Relaxed structures: P-1 HfZrO4(101) [baddeleyite (-101)] on P-3m1 SrZn2P2(10-11)

2 cells of HfZrO4(101) on 2 of SrZn2P2(10-11), with [11-1] along [1-210]; the film is strained by −3.8% and −4.5% in the plane and +5.2% along its normal. The learned potential PET-MAD placed the film on the substrate, for up to three pairs of terminations. DFT then relaxed up to 6 Å on each side of the interface, with the rest of the substrate held and the rest of the film rigid, and the same atoms of each slab alone.

The interface (20 Hf, 80 O, 28 P, 14 Sr, 28 Zn and 20 Zr atoms), relaxed in r2SCAN+rVV10:
190
Lattice="-8.1361 0 0 -2.034 -7.9074 0 0 0 56" pbc="T T F"
Zn -6.103 -4.946 6.926
Zn -2.035 -4.946 6.926
P -8.137 -3.785 7.107
P -4.069 -3.785 7.107
Sr -6.106 -1.544 7.256
Sr -2.038 -1.544 7.256
P -6.106 -7.213 7.47
P -2.038 -7.213 7.47
Zn -8.139 -6.171 8.353
Zn -4.071 -6.171 8.353
Zn -8.135 -3.373 9.538
Zn -4.067 -3.373 9.538
P -6.103 -2.218 10.259
P -2.035 -2.218 10.259
Sr -6.105 -7.866 10.479
Sr -2.037 -7.866 10.479
P -8.139 -5.596 10.688
P -4.071 -5.596 10.688
Zn -6.102 -4.458 11.397
Zn -2.034 -4.458 11.397
Zn -6.102 -1.762 12.679
Zn -2.034 -1.762 12.679
P -8.136 -0.641 13.433
P -4.068 -0.641 13.433
Sr -8.136 -6.279 13.615
Sr -4.068 -6.279 13.615
P -6.102 -4.009 13.797
P -2.034 -4.009 13.797
Zn -8.136 -2.888 14.551
Zn -4.068 -2.888 14.551
Zn -8.136 -0.192 15.833
Zn -4.068 -0.192 15.833
P -8.136 -6.979 16.587
P -4.068 -6.979 16.587
Sr -6.102 -4.709 16.769
Sr -2.034 -4.709 16.769
P -8.136 -2.439 16.951
P -4.068 -2.439 16.951
Zn -6.102 -1.319 17.705
Zn -2.034 -1.319 17.705
Zn -8.136 -6.53 18.987
Zn -4.068 -6.53 18.987
P -6.102 -5.409 19.741
P -2.034 -5.409 19.741
Sr -8.136 -3.139 19.923
Sr -4.068 -3.139 19.923
P -6.102 -0.869 20.105
P -2.034 -0.869 20.105
Zn -6.102 -7.656 20.859
Zn -2.034 -7.656 20.859
Zn -6.114 -4.973 22.129
Zn -2.029 -5.001 22.159
P -4.09 -3.88 22.891
P -8.132 -3.847 22.871
Sr -2.016 -1.559 23.029
Sr -6.12 -1.575 23.111
P -6.098 -7.205 23.244
P -2.003 -7.231 23.315
Zn -4.025 -6.151 24.001
Zn -8.128 -6.089 24.026
Zn -8.161 -3.396 25.236
Zn -4.07 -3.352 25.224
P -2.102 -2.179 25.905
Sr -6.18 -7.906 26.155
P -6.121 -2.417 26.197
P -8.176 -5.693 26.471
P -4 -5.748 26.462
Zn -2.02 -4.384 26.623
Sr -0.099 -0.346 26.835
Zn -6.081 -4.699 26.991
O -4.777 -0.452 28.37
O -2.045 -4.17 28.581
Hf -5.909 -2.061 29.001
Hf -3.043 -5.85 29.122
O -8.016 -2.273 29.072
O -5.07 -6.26 29.342
O -6.312 -4.086 29.327
O -1.252 -0.089 29.276
Hf -8.426 -4.269 29.535
Hf -3.301 -0.323 29.692
O -9.247 -6.188 29.838
O -4.107 -2.275 29.944
O -6.539 -0.849 30.53
O -3.528 -4.825 30.723
Zr -0.402 -1.321 30.905
Zr -5.563 -5.257 31.055
O -1.262 -3.302 31.129
O -6.389 -7.296 31.242
O -7.625 -5.022 31.48
O -2.459 -1.068 31.545
Zr -8.459 -6.987 31.61
Zr -3.335 -3.021 31.684
O -2.258 -7.458 32.042
O -5.307 -3.467 32.091
O -7.651 -2.209 32.61
O -4.616 -6.164 32.674
Hf -8.613 -3.953 33.126
Hf -3.545 -0.013 33.158
O -2.589 -4.314 33.291
O -5.67 -0.362 33.289
O -8.896 -6.023 33.568
O -3.813 -2.063 33.604
Hf -2.874 -6.369 33.716
Hf -5.938 -2.393 33.727
O -6.934 -4.116 34.272
O -1.849 -0.162 34.272
O -6.224 -6.743 34.675
O -1.139 -2.789 34.675
Zr -8.132 -7.316 35.231
Zr -3.047 -3.362 35.231
O -3.914 -5.338 35.376
O -6.966 -1.384 35.376
O -2.052 -7.044 35.682
O -5.103 -3.09 35.682
Zr -5.971 -5.065 35.824
Zr -0.885 -1.111 35.824
O -7.879 -5.635 36.377
O -2.794 -1.681 36.377
O -2.084 -4.311 36.781
O -5.135 -0.357 36.781
Hf -3.114 -6.025 37.305
Hf -6.165 -2.072 37.305
O -5.228 -6.38 37.457
O -8.279 -2.427 37.457
O -6.429 -4.112 37.775
O -1.344 -0.158 37.775
Hf -8.543 -4.47 37.925
Hf -3.458 -0.516 37.925
O -9.572 -6.182 38.448
O -4.487 -2.229 38.448
O -3.777 -4.856 38.851
O -6.828 -0.902 38.851
Zr -5.684 -5.429 39.407
Zr -0.6 -1.475 39.407
O -6.552 -7.404 39.551
O -1.467 -3.45 39.551
O -7.741 -5.157 39.858
O -2.656 -1.203 39.858
Zr -8.608 -7.131 40
Zr -3.523 -3.178 40
O -2.381 -7.701 40.553
O -5.432 -3.747 40.553
O -4.722 -6.377 40.957
O -7.773 -2.423 40.957
Hf -8.803 -4.138 41.481
Hf -3.718 -0.185 41.481
O -2.781 -4.493 41.633
O -5.832 -0.54 41.633
O -9.067 -6.179 41.952
O -3.982 -2.225 41.952
Hf -3.045 -6.536 42.101
Hf -6.096 -2.583 42.101
O -7.125 -4.295 42.624
O -2.04 -0.341 42.624
O -6.415 -6.922 43.027
O -1.33 -2.969 43.027
Zr -8.307 -7.467 43.611
Zr -3.222 -3.513 43.611
O -4.073 -5.495 43.733
O -7.124 -1.542 43.733
O -2.24 -7.228 44.027
O -5.291 -3.274 44.027
Zr -6.162 -5.245 44.178
Zr -1.077 -1.291 44.178
O -8.07 -5.737 44.712
O -2.985 -1.783 44.712
O -2.32 -4.418 45.253
O -5.371 -0.464 45.253
Hf -3.28 -6.196 45.623
Hf -6.331 -2.243 45.623
O -5.369 -6.53 45.779
O -8.42 -2.576 45.779
O -6.569 -4.286 46.196
O -1.484 -0.333 46.196
Hf -8.714 -4.594 46.391
Hf -3.629 -0.64 46.391
O -9.649 -6.474 46.679
O -4.564 -2.52 46.679
O -3.811 -5.247 47.346
O -6.862 -1.294 47.346
Zr -5.9 -5.499 47.773
Zr -0.815 -1.545 47.773
O -6.585 -7.466 47.955
O -1.5 -3.512 47.955
Zr -8.694 -7.335 48.16
O -7.905 -5.362 48.184
Zr -3.608 -3.382 48.16
O -2.82 -1.408 48.184
O -5.213 -4.119 49.093
O -0.128 -0.165 49.093

The strained slab of P-1 HfZrO4(101) [baddeleyite (-101)] alone (20 Hf, 80 O and 20 Zr atoms), relaxed in r2SCAN+rVV10:
120
Lattice="-8.1361 0 0 -2.034 -7.9074 0 0 0 34.56" pbc="T T F"
O -1.814 -4.57 6.858
O -4.865 -0.616 6.858
O -5.002 -6.235 7.742
O -8.053 -2.281 7.742
Hf -2.907 -5.959 7.764
Hf -5.958 -2.006 7.764
O -6.372 -4.076 7.964
O -1.288 -0.123 7.964
Hf -8.448 -4.251 8.158
Hf -3.363 -0.297 8.158
O -9.188 -6.227 8.557
O -4.103 -2.273 8.557
O -3.479 -4.835 9.252
O -6.53 -0.881 9.252
Zr -5.544 -5.255 9.53
Zr -0.459 -1.301 9.53
O -6.371 -7.268 9.73
O -1.286 -3.314 9.73
O -7.585 -5.022 10.139
O -2.5 -1.068 10.139
Zr -8.423 -6.975 10.301
Zr -3.337 -3.022 10.301
O -2.246 -7.452 10.675
O -5.297 -3.499 10.675
O -4.608 -6.169 11.231
O -7.659 -2.215 11.231
Hf -8.601 -3.955 11.735
Hf -3.516 -0.002 11.735
O -2.584 -4.318 11.89
O -5.635 -0.365 11.89
O -8.896 -6.023 12.204
O -3.811 -2.07 12.204
Hf -2.884 -6.362 12.32
Hf -5.935 -2.409 12.32
O -6.929 -4.118 12.878
O -1.844 -0.164 12.878
O -6.219 -6.745 13.281
O -1.134 -2.792 13.281
Zr -8.127 -7.318 13.836
Zr -3.042 -3.365 13.836
O -3.91 -5.34 13.981
O -6.961 -1.386 13.981
O -2.047 -7.046 14.287
O -5.098 -3.092 14.287
Zr -5.966 -5.067 14.429
Zr -0.881 -1.114 14.429
O -7.875 -5.637 14.983
O -2.789 -1.683 14.983
O -2.079 -4.313 15.387
O -5.13 -0.359 15.387
Hf -3.109 -6.028 15.91
Hf -6.16 -2.074 15.91
O -5.224 -6.383 16.062
O -8.275 -2.429 16.062
O -6.425 -4.114 16.381
O -1.339 -0.161 16.381
Hf -8.539 -4.472 16.531
Hf -3.454 -0.518 16.531
O -9.567 -6.185 17.054
O -4.482 -2.231 17.054
O -3.772 -4.858 17.456
O -6.823 -0.904 17.456
Zr -5.68 -5.431 18.012
Zr -0.595 -1.477 18.012
O -6.548 -7.406 18.157
O -1.462 -3.453 18.157
O -7.736 -5.159 18.463
O -2.651 -1.205 18.463
Zr -8.604 -7.134 18.605
Zr -3.518 -3.18 18.605
O -2.376 -7.704 19.159
O -5.427 -3.75 19.159
O -4.717 -6.379 19.563
O -7.768 -2.426 19.563
Hf -8.798 -4.141 20.086
Hf -3.713 -0.187 20.086
O -2.776 -4.496 20.238
O -5.827 -0.542 20.238
O -9.062 -6.181 20.557
O -3.977 -2.227 20.557
Hf -3.04 -6.538 20.707
Hf -6.091 -2.585 20.707
O -7.12 -4.298 21.23
O -2.035 -0.344 21.23
O -6.41 -6.925 21.632
O -1.325 -2.971 21.632
Zr -8.302 -7.469 22.216
Zr -3.217 -3.516 22.216
O -4.068 -5.498 22.338
O -7.119 -1.544 22.338
O -2.235 -7.23 22.632
O -5.287 -3.276 22.632
Zr -6.157 -5.247 22.783
Zr -1.072 -1.294 22.783
O -8.066 -5.739 23.318
O -2.98 -1.785 23.318
O -2.315 -4.42 23.859
O -5.366 -0.466 23.859
Hf -3.275 -6.199 24.229
Hf -6.326 -2.245 24.229
O -5.364 -6.532 24.385
O -8.415 -2.578 24.385
O -6.564 -4.288 24.801
O -1.479 -0.335 24.801
Hf -8.709 -4.596 24.997
Hf -3.624 -0.642 24.997
O -9.644 -6.476 25.285
O -4.559 -2.522 25.285
O -3.806 -5.25 25.952
O -6.857 -1.296 25.952
Zr -5.895 -5.501 26.378
Zr -0.81 -1.548 26.378
O -6.58 -7.468 26.56
O -1.495 -3.515 26.56
Zr -8.689 -7.338 26.766
O -7.9 -5.364 26.789
Zr -3.604 -3.384 26.766
O -2.815 -1.41 26.789
O -5.208 -4.121 27.698
O -0.123 -0.168 27.698

The interface (20 Hf, 80 O, 28 P, 14 Sr, 28 Zn and 20 Zr atoms), relaxed in r2SCAN+rVV10:
190
Lattice="-8.1361 0 0 -2.034 -7.9074 0 0 0 56" pbc="T T F"
Zn -6.103 -4.946 6.935
Zn -2.035 -4.946 6.935
P -8.137 -3.785 7.116
P -4.069 -3.785 7.116
Sr -6.106 -1.544 7.266
Sr -2.038 -1.544 7.266
P -6.106 -7.213 7.479
P -2.038 -7.213 7.479
Zn -8.139 -6.171 8.363
Zn -4.071 -6.171 8.363
Zn -8.135 -3.373 9.548
Zn -4.067 -3.373 9.548
P -6.103 -2.218 10.268
P -2.035 -2.218 10.268
Sr -6.105 -7.866 10.489
Sr -2.037 -7.866 10.489
P -8.139 -5.596 10.698
P -4.071 -5.596 10.698
Zn -6.102 -4.458 11.407
Zn -2.034 -4.458 11.407
Zn -6.102 -1.762 12.688
Zn -2.034 -1.762 12.688
P -8.136 -0.641 13.443
P -4.068 -0.641 13.443
Sr -8.136 -6.279 13.625
Sr -4.068 -6.279 13.625
P -6.102 -4.009 13.807
P -2.034 -4.009 13.807
Zn -8.136 -2.888 14.561
Zn -4.068 -2.888 14.561
Zn -8.136 -0.192 15.842
Zn -4.068 -0.192 15.842
P -8.136 -6.979 16.597
P -4.068 -6.979 16.597
Sr -6.102 -4.709 16.779
Sr -2.034 -4.709 16.779
P -8.136 -2.439 16.961
P -4.068 -2.439 16.961
Zn -6.102 -1.319 17.715
Zn -2.034 -1.319 17.715
Zn -8.136 -6.53 18.997
Zn -4.068 -6.53 18.997
P -6.102 -5.409 19.751
P -2.034 -5.409 19.751
Sr -8.136 -3.139 19.933
Sr -4.068 -3.139 19.933
P -6.102 -0.869 20.115
P -2.034 -0.869 20.115
Zn -6.102 -7.656 20.869
Zn -2.034 -7.656 20.869
Zn -2.031 -4.956 22.136
Zn -6.097 -4.963 22.164
P -8.155 -3.825 22.93
P -4.057 -3.831 22.866
Sr -6.084 -1.573 23.078
Sr -2.045 -1.555 23.115
P -1.995 -7.238 23.223
P -6.087 -7.207 23.296
Zn -8.13 -6.082 23.943
Zn -3.993 -6.112 23.938
Zn -4.07 -3.31 25.21
Zn -8.144 -3.281 25.333
P -6.081 -2.237 26.09
P -2.154 -2.234 26.218
Sr -8.107 -0.046 26.221
P -4.011 -5.776 26.272
Sr -6.244 -7.853 26.399
P -8.167 -5.558 26.397
Zn -5.962 -4.539 26.57
Zn -2.153 -4.511 26.924
O -0.603 -0.598 28.413
O -5.754 -4.705 28.528
Zr -2.373 -1.414 29.082
Zr -7.604 -5.283 29.164
O -3.263 -3.316 29.241
O -8.346 -7.249 29.267
O -1.555 -5.115 29.44
O -4.457 -1.11 29.351
Zr -5.262 -3.075 29.595
Zr -2.218 -7.069 29.735
O -7.349 -3.361 29.931
O -4.273 -7.416 29.993
O -6.593 -6.135 30.697
O -1.493 -2.199 30.676
Hf -2.467 -4.034 31.038
Hf -5.465 -0.086 31.011
O -4.598 -4.355 31.211
O -7.626 -0.417 31.255
O -5.763 -2.124 31.54
O -2.747 -6.064 31.624
Hf -4.837 -6.425 31.706
Hf -7.865 -2.477 31.708
O -8.807 -4.256 32.093
O -3.733 -0.293 32.127
O -8.157 -6.88 32.675
O -3.067 -2.922 32.686
Zr -1.944 -7.384 33.218
Zr -4.988 -3.428 33.199
O -5.854 -5.399 33.348
O -0.772 -1.453 33.343
O -4.023 -7.125 33.648
O -7.066 -3.164 33.624
Zr -7.918 -5.151 33.758
Zr -2.832 -1.187 33.775
O -1.679 -5.693 34.343
O -4.731 -1.739 34.343
O -4.02 -4.369 34.747
O -7.071 -0.415 34.747
Hf -5.05 -6.084 35.27
Hf -8.101 -2.13 35.27
O -7.164 -6.439 35.422
O -2.079 -2.485 35.422
O -8.365 -4.171 35.741
O -3.28 -0.217 35.741
Hf -2.343 -4.528 35.891
Hf -5.394 -0.574 35.891
O -3.372 -6.241 36.414
O -6.423 -2.287 36.414
O -5.713 -4.914 36.817
O -0.628 -0.961 36.817
Zr -7.621 -5.487 37.372
Zr -2.536 -1.534 37.372
O -8.489 -7.463 37.517
O -3.403 -3.509 37.517
O -1.541 -5.215 37.823
O -4.592 -1.261 37.823
Zr -2.408 -7.19 37.965
Zr -5.459 -3.236 37.965
O -4.317 -7.76 38.519
O -7.368 -3.806 38.519
O -6.658 -6.436 38.923
O -1.573 -2.482 38.923
Hf -2.603 -4.197 39.446
Hf -5.654 -0.243 39.446
O -4.717 -4.552 39.598
O -7.768 -0.598 39.598
O -2.867 -6.237 39.917
O -5.918 -2.283 39.917
Hf -4.981 -6.595 40.067
Hf -8.032 -2.641 40.067
O -9.061 -4.354 40.59
O -3.976 -0.4 40.59
O -8.351 -6.981 40.992
O -3.266 -3.027 40.992
Zr -2.122 -7.554 41.548
Zr -5.173 -3.6 41.548
O -6.041 -5.575 41.693
O -0.956 -1.622 41.693
O -4.179 -7.282 41.999
O -7.23 -3.328 41.999
Zr -8.097 -5.303 42.141
Zr -3.012 -1.349 42.141
O -1.87 -5.872 42.695
O -4.921 -1.919 42.695
O -4.211 -4.548 43.099
O -7.262 -0.595 43.099
Hf -5.205 -6.258 43.655
Hf -8.257 -2.304 43.655
O -7.331 -6.593 43.775
O -2.246 -2.64 43.775
O -8.558 -4.349 44.086
O -3.473 -0.395 44.086
Hf -2.537 -4.709 44.247
Hf -5.588 -0.755 44.247
O -3.48 -6.449 44.745
O -6.531 -2.495 44.745
O -5.846 -5.162 45.297
O -0.761 -1.208 45.297
Zr -7.802 -5.643 45.679
Zr -2.717 -1.69 45.679
O -8.638 -7.597 45.843
O -3.553 -3.643 45.843
O -1.72 -5.349 46.248
O -4.771 -1.395 46.248
Zr -2.543 -7.366 46.445
Zr -5.594 -3.412 46.445
O -4.603 -7.783 46.726
O -7.654 -3.83 46.726
O -7.047 -6.385 47.429
O -1.962 -2.431 47.429
Hf -2.7 -4.417 47.819
Hf -5.751 -0.463 47.819
O -4.771 -4.593 48.013
O -7.822 -0.639 48.013
Hf -5.183 -6.66 48.205
O -3.084 -6.384 48.244
Hf -8.235 -2.706 48.205
O -6.135 -2.43 48.244
O -1.192 -4.089 49.119
O -4.243 -0.135 49.119

The strained slab of P-1 HfZrO4(101) [baddeleyite (-101)] alone (20 Hf, 80 O and 20 Zr atoms), relaxed in r2SCAN+rVV10:
120
Lattice="-8.1361 0 0 -2.034 -7.9074 0 0 0 34.56" pbc="T T F"
O -5.907 -4.564 6.861
O -0.822 -0.61 6.861
O -8.299 -7.268 7.785
Zr -7.516 -5.305 7.783
O -3.214 -3.315 7.785
Zr -2.431 -1.351 7.782
O -1.491 -5.17 7.996
O -4.542 -1.216 7.996
Zr -2.176 -7.142 8.176
Zr -5.227 -3.188 8.176
O -4.26 -7.391 8.605
O -7.311 -3.437 8.604
O -6.56 -6.154 9.281
O -1.475 -2.2 9.28
Hf -2.409 -4.088 9.567
Hf -5.459 -0.134 9.567
O -4.553 -4.401 9.761
O -7.604 -0.447 9.761
O -2.702 -6.106 10.171
O -5.753 -2.152 10.171
Hf -4.79 -6.445 10.327
Hf -7.841 -2.492 10.327
O -8.796 -4.272 10.693
O -3.711 -0.318 10.694
O -8.133 -6.905 11.246
O -3.048 -2.951 11.246
Zr -1.909 -7.393 11.775
Zr -4.96 -3.44 11.775
O -5.831 -5.412 11.922
O -0.746 -1.458 11.922
O -3.997 -7.146 12.225
O -7.049 -3.192 12.225
Zr -7.897 -5.173 12.343
Zr -2.812 -1.219 12.343
O -1.658 -5.714 12.922
O -4.709 -1.76 12.922
O -3.998 -4.39 13.326
O -7.049 -0.436 13.326
Hf -5.028 -6.104 13.85
Hf -8.079 -2.151 13.85
O -7.143 -6.46 14.001
O -2.058 -2.506 14.001
O -8.344 -4.191 14.32
O -3.259 -0.237 14.32
Hf -2.322 -4.549 14.47
Hf -5.373 -0.595 14.47
O -3.35 -6.261 14.993
O -6.401 -2.308 14.993
O -5.691 -4.935 15.396
O -0.606 -0.981 15.396
Zr -7.599 -5.508 15.952
Zr -2.514 -1.554 15.952
O -8.467 -7.483 16.096
O -3.382 -3.53 16.096
O -1.519 -5.236 16.403
O -4.57 -1.282 16.403
Zr -2.387 -7.211 16.545
Zr -5.438 -3.257 16.545
O -4.296 -7.78 17.098
O -7.347 -3.827 17.098
O -6.636 -6.456 17.502
O -1.551 -2.503 17.502
Hf -2.581 -4.217 18.026
Hf -5.632 -0.264 18.026
O -4.696 -4.572 18.177
O -7.747 -0.619 18.177
O -2.845 -6.258 18.496
O -5.897 -2.304 18.496
Hf -4.96 -6.615 18.646
Hf -8.011 -2.662 18.646
O -9.04 -4.374 19.169
O -3.954 -0.421 19.169
O -8.329 -7.002 19.572
O -3.244 -3.048 19.572
Zr -2.101 -7.574 20.128
Zr -5.152 -3.621 20.128
O -6.02 -5.596 20.272
O -0.935 -1.642 20.272
O -4.157 -7.302 20.579
O -7.208 -3.349 20.579
Zr -8.076 -5.324 20.721
Zr -2.991 -1.37 20.721
O -1.848 -5.893 21.274
O -4.899 -1.94 21.274
O -4.189 -4.569 21.678
O -7.24 -0.615 21.678
Hf -5.184 -6.279 22.234
Hf -8.235 -2.325 22.234
O -7.31 -6.614 22.354
O -2.225 -2.66 22.354
O -8.536 -4.37 22.665
O -3.451 -0.416 22.665
Hf -2.515 -4.73 22.827
Hf -5.566 -0.776 22.827
O -3.458 -6.469 23.325
O -6.509 -2.516 23.325
O -5.825 -5.183 23.877
O -0.74 -1.229 23.877
Zr -7.78 -5.664 24.258
Zr -2.695 -1.71 24.258
O -8.617 -7.618 24.422
O -3.532 -3.664 24.422
O -1.698 -5.37 24.828
O -4.749 -1.416 24.828
Zr -2.521 -7.386 25.024
Zr -5.572 -3.433 25.024
O -4.582 -7.804 25.305
O -7.633 -3.85 25.305
O -7.026 -6.405 26.009
O -1.94 -2.452 26.009
Hf -2.678 -4.438 26.398
Hf -5.729 -0.484 26.398
O -4.749 -4.614 26.592
O -7.8 -0.66 26.592
Hf -5.162 -6.68 26.785
O -3.062 -6.404 26.824
Hf -8.213 -2.727 26.785
O -6.113 -2.451 26.824
O -1.17 -4.109 27.698
O -4.221 -0.156 27.698
